Relaxed surfaces of STe3Hg4 (I-42m)

Miller indices refer to the conventional cell with roughly a = 6.4 Å, c = 12.8 Å. A slab's termination, or an adsorbate's site, needn't be the most stable one. Unless it was free, the lattice is the bulk crystal's, which may come from another functional.

A (001) slab (8 Hg, 2 S and 6 Te atoms), relaxed in r2SCAN with the first 6 atoms held:
16
Lattice="6.4168 0 0 0 6.4168 0 0 0 27.0463" pbc="T T F"
Te 3.208 0 11.84
Te 0 3.208 11.84
Hg 4.702 1.714 13.523
Hg 1.714 4.702 13.523
Te 0 0 15.036
S 3.208 3.208 15.036
Te 3.377 3.04 8.427
Hg 1.528 4.889 8.407
S 6.294 0.123 8.682
Hg 1.549 1.566 10.134
Hg 4.85 4.868 10.134
Hg 1.699 1.699 16.576
Hg 4.718 4.718 16.576
Te 0.249 3.462 18.313
Te 2.955 6.168 18.313
Hg 4.868 1.549 18.499

A (001) slab (8 Hg, 2 S and 6 Te atoms), relaxed in r2SCAN with the first 8 atoms held:
16
Lattice="6.4168 0 0 0 6.4168 0 0 0 25.3627" pbc="T T F"
Hg 1.494 1.494 10.156
Hg 4.923 4.923 10.156
Te 3.208 0 11.84
Te 0 3.208 11.84
Hg 4.702 1.714 13.523
Hg 1.714 4.702 13.523
Te 0 0 15.036
S 3.208 3.208 15.036
Hg 4.945 1.472 7.111
Hg 1.472 4.945 7.111
Te 3.208 3.208 8.512
S 0 0 8.642
Hg 1.724 1.724 16.667
Hg 4.693 4.693 16.667
Te 3.208 0 18.223
Te 0 3.208 18.223

A (110) slab (12 Hg, 3 S and 9 Te atoms), relaxed in r2SCAN with the first 8 atoms held:
24
Lattice="7.8396 0 0 -2.5875 7.4003 0 0 0 25.7591" pbc="T T F"
Te 0 0 11.667
Hg 0.169 2.853 11.667
S 2.626 3.7 11.667
Hg 2.615 6.299 11.667
Hg 3.86 2.824 13.78
Te 3.92 0 13.936
Te -1.294 3.7 13.936
Hg -1.354 6.525 14.092
Te 2.748 3.613 6.935
S -2.55 7.374 7.099
Hg 0.354 2.394 7.66
Hg 3.109 6.276 7.66
Hg -1.362 6.531 9.193
Te 3.888 0.037 9.424
Te 6.501 3.718 9.424
Hg 3.752 2.901 9.47
Te 2.517 3.777 16.072
S 7.766 0.052 16.162
Hg -0.139 2.684 16.365
Hg 2.673 6.646 16.365
Hg -1.067 6.322 17.752
Hg 4.216 2.571 17.871
Te -1.249 3.71 18.721
Te 1.338 7.355 18.721

A (102) slab (20 Hg, 5 S and 15 Te atoms), relaxed in r2SCAN:
40
Lattice="6.4168 0 0 0 18.116 0 0 0 23.5942" pbc="T T F"
Te 3.153 2.12 7
Te 3.29 6.903 7.015
Te 3.196 15.922 7.012
S 3.207 11.279 7.318
Hg 2.015 4.554 7.71
Hg 2.16 13.483 7.783
Hg 1.959 9.181 7.884
Hg 1.709 18.061 8.012
Hg 4.788 2.104 9.277
Hg 4.627 11.351 9.449
Hg 4.678 15.987 9.398
Te 6.289 4.519 9.498
Te 6.306 13.629 9.456
Hg 4.497 6.759 9.55
Te 6.269 9.03 9.649
S 6.254 18.086 9.647
Te 3.171 2.251 11.687
Hg 1.64 4.628 11.721
Hg 1.411 0.043 11.787
S 3.12 6.785 11.797
Hg 1.411 13.528 11.808
Te 3.111 15.843 11.797
Hg 1.64 8.943 11.873
Te 3.171 11.319 11.907
Te 6.269 4.54 13.945
S 6.254 13.6 13.947
Hg 4.497 6.811 14.044
Hg 4.627 2.219 14.145
Te 6.289 9.051 14.096
Te 6.306 18.057 14.138
Hg 4.678 15.699 14.196
Hg 4.788 11.466 14.317
Hg 1.709 13.625 15.582
Hg 1.959 4.39 15.711
Hg 2.16 0.087 15.812
Hg 2.015 9.016 15.884
S 3.207 2.291 16.276
Te 3.29 6.667 16.579
Te 3.153 11.451 16.594
Te 3.196 15.764 16.582

A (103) slab (24 Hg, 6 S and 18 Te atoms), relaxed in r2SCAN with the first 18 atoms held:
48
Lattice="11.9921 0 0 3.4335 12.3657 0 0 0 24.9109" pbc="T T F"
Te 9.404 4.048 10.68
Te 11.121 10.231 10.68
Hg 12.078 4.857 11.134
Hg 13.794 11.04 11.134
S 1.692 2.86 11.568
S 3.408 9.043 11.568
Hg 4.097 3.743 12.002
Hg 5.814 9.926 12.002
Te 5.971 1.672 12.455
Te 7.688 7.855 12.455
Hg 8.526 2.742 13.031
Hg 10.243 8.924 13.031
Te 10.25 0.484 13.343
Te 11.967 6.667 13.343
Hg 0.899 1.529 13.655
Hg 2.616 7.712 13.655
Te 4.254 5.478 14.231
Te 5.971 11.661 14.231
Te 2.44 2.986 6.996
Hg 4.839 2.226 7.696
S 6.848 0.983 8.043
S 8.61 7.357 8.087
Te 12.873 6.153 8.701
Hg 7.58 9.366 8.684
Te 11.073 0.05 8.752
Hg 1.165 1.843 9.123
Hg 8.977 1.82 9.09
Hg 10.876 7.938 9.118
Te 5.016 5.092 9.617
Te 6.565 11.54 9.727
Hg 3.116 7.088 10.008
Hg 7.488 6.116 10.194
Hg 9.258 12.339 10.221
Hg 6.941 6.281 14.715
Hg 5.271 0.224 14.778
S 10.435 10.586 15.025
S 8.543 4.274 15.106
Hg 11.092 4.649 15.062
Hg 3.279 3.48 15.919
Hg 4.987 9.658 15.927
Hg 13.474 11.685 15.962
Te 14.335 9.044 16.147
Hg 8.821 9.324 16.176
Te 12.652 2.782 16.261
Hg 7.813 2.358 16.815
Te 5.127 1.777 17.1
Te 6.849 7.9 17.132
Te 9.706 0.95 18.083
